Relaxed point defects in ZnLiMg2 (Fm-3m)

Each is one defect in a periodic cell, named by the atoms that it adds and removes. Nearby atoms may have rearranged, and its site needn't be the most stable one. Unless it was free, the lattice is the bulk crystal's, which may come from another functional.

One Li vacancy (Li11Mg24Zn12), relaxed in r2SCAN:
47
Lattice="0 6.5815 -6.5815 0 -6.5815 -6.5815 -9.8723 0 9.8723" pbc="T T T"
Mg -1.636 -1.633 -8.232
Mg -1.655 1.633 -8.222
Zn -3.236 -3.291 -6.585
Li -0.001 -3.291 -6.555
Li -3.323 -0.027 -6.582
Zn -3.287 3.291 -6.58
Mg -5.001 -1.706 -4.993
Mg -1.645 -4.954 -4.936
Mg -1.645 -1.628 -4.936
Mg -4.929 1.646 -4.935
Mg -1.645 1.64 -4.936
Mg -1.645 4.942 -4.936
Li -3.29 -3.291 -3.318
Zn -0.055 -3.291 -3.288
Zn -9.84 -0.003 -3.291
Li -6.582 0 -3.291
Zn -3.323 0.003 -3.29
Li -3.307 3.291 -3.262
Zn -0.004 3.291 -3.292
Zn -6.586 -3.291 -3.241
Mg -1.636 1.633 -1.65
Mg -4.93 -4.935 -1.648
Mg -8.234 -1.646 -1.647
Mg -4.93 -1.646 -1.648
Mg -1.655 -1.633 -1.641
Mg -8.162 1.706 -1.588
Mg -5.002 1.706 -1.587
Mg -5.002 4.876 -1.587
Zn -6.582 -6.531 0
Li -6.582 -3.291 0
Zn -6.582 -0.051 0
Li -9.84 0.027 0.001
Li -3.323 0.027 -0.001
Mg -8.233 -4.935 1.648
Mg -8.233 -1.646 1.648
Mg -4.929 -1.646 1.647
Mg -8.161 1.706 1.587
Mg -5.001 1.706 1.588
Mg -8.161 4.876 1.587
Zn -6.577 -3.291 3.241
Zn -9.84 0.003 3.29
Li -6.582 0 3.291
Zn -3.323 -0.003 3.291
Li -9.856 3.291 3.262
Mg -8.234 1.646 4.935
Mg -8.162 -1.706 4.993
Li -9.84 -0.027 6.582

One Mg vacancy (Li12Mg23Zn12), relaxed in r2SCAN:
47
Lattice="0 6.5815 -6.5815 0 -6.5815 -6.5815 -9.8723 0 9.8723" pbc="T T T"
Zn -3.299 0.02 -9.837
Mg -1.575 -1.6 -8.2
Mg -1.62 1.658 -8.202
Zn -3.216 -3.25 -6.558
Li -3.292 -0.002 -6.556
Zn -3.259 3.321 -6.552
Mg -1.63 -4.919 -4.903
Mg -4.987 -1.658 -4.95
Mg -1.608 -1.605 -4.911
Mg -4.907 1.673 -4.895
Mg -1.622 1.666 -4.909
Mg -1.612 4.981 -4.906
Zn -0.026 -3.269 -3.263
Li -3.266 -3.248 -3.28
Zn -9.803 0.038 -3.251
Zn -3.29 0.037 -3.252
Zn -6.558 -3.266 -3.211
Li -6.608 0.079 -3.216
Li -3.27 3.325 -3.226
Mg -4.901 -4.905 -1.616
Mg -8.205 -1.625 -1.617
Mg -4.916 -1.606 -1.622
Mg -1.625 -1.602 -1.61
Li -8.128 1.745 -1.554
Mg -1.604 1.668 -1.61
Mg -4.977 4.908 -1.563
Mg -5.005 1.753 -1.545
Zn -6.555 -6.498 0.027
Zn -9.851 -3.271 0.017
Li -6.546 -3.264 0.03
Zn -6.568 -0.019 0.022
Li -9.76 0.104 -0.02
Li -3.299 0.055 0.021
Mg -4.97 1.732 1.621
Mg -8.117 1.755 1.587
Mg -8.143 4.918 1.628
Mg -8.202 -4.903 1.67
Mg -8.208 -1.617 1.676
Mg -4.903 -1.618 1.677
Zn -6.564 -3.271 3.269
Zn -9.798 0.044 3.325
Li -6.564 0.031 3.32
Li -9.83 3.31 3.293
Li -9.799 -3.307 3.39
Mg -8.119 -1.704 5.041
Mg -8.201 1.676 4.964
Li -9.814 0.007 6.605

One Zn vacancy (Li12Mg24Zn11), relaxed in r2SCAN:
47
Lattice="0 6.5815 -6.5815 0 -6.5815 -6.5815 -9.8723 0 9.8723" pbc="T T T"
Li -0.016 0 -9.776
Mg -1.671 -1.647 -8.233
Mg -1.671 1.647 -8.233
Zn -3.268 -3.309 -6.58
Li 0 -3.198 -6.582
Zn -6.581 0 -6.569
Li -3.289 0 -6.584
Zn 0 0 -6.582
Li 0 3.198 -6.582
Zn -3.268 3.309 -6.58
Mg -1.632 -4.948 -4.941
Mg -4.925 -1.659 -4.949
Mg -1.664 -1.649 -4.93
Mg -1.664 1.649 -4.93
Mg -4.925 1.659 -4.949
Mg -1.632 4.948 -4.941
Li -3.292 -3.292 -3.29
Zn 0 -3.291 -3.291
Li -6.485 0 -3.291
Zn -3.304 0 -3.271
Li -3.292 3.292 -3.29
Zn 0 3.291 -3.291
Mg -8.25 -1.634 -1.654
Mg -8.25 1.634 -1.654
Mg -4.936 -4.935 -1.645
Mg -4.936 -1.671 -1.645
Mg -1.622 -1.634 -1.636
Mg -1.622 1.634 -1.636
Mg -4.936 1.671 -1.645
Mg -4.936 4.935 -1.645
Li -6.58 -3.292 -0.001
Zn -6.569 0 -0.02
Li -3.387 0 0
Li -6.58 3.292 -0.001
Mg -8.209 -1.649 1.64
Mg -8.209 1.649 1.64
Mg -8.241 -4.948 1.65
Mg -4.947 -1.659 1.658
Mg -4.947 1.659 1.658
Mg -8.241 4.948 1.65
Zn -6.605 -3.309 3.29
Li -6.583 0 3.293
Zn -3.291 0 3.278
Zn -6.605 3.309 3.29
Mg -8.201 -1.647 4.943
Mg -8.201 1.647 4.943
Li -9.856 0 6.485
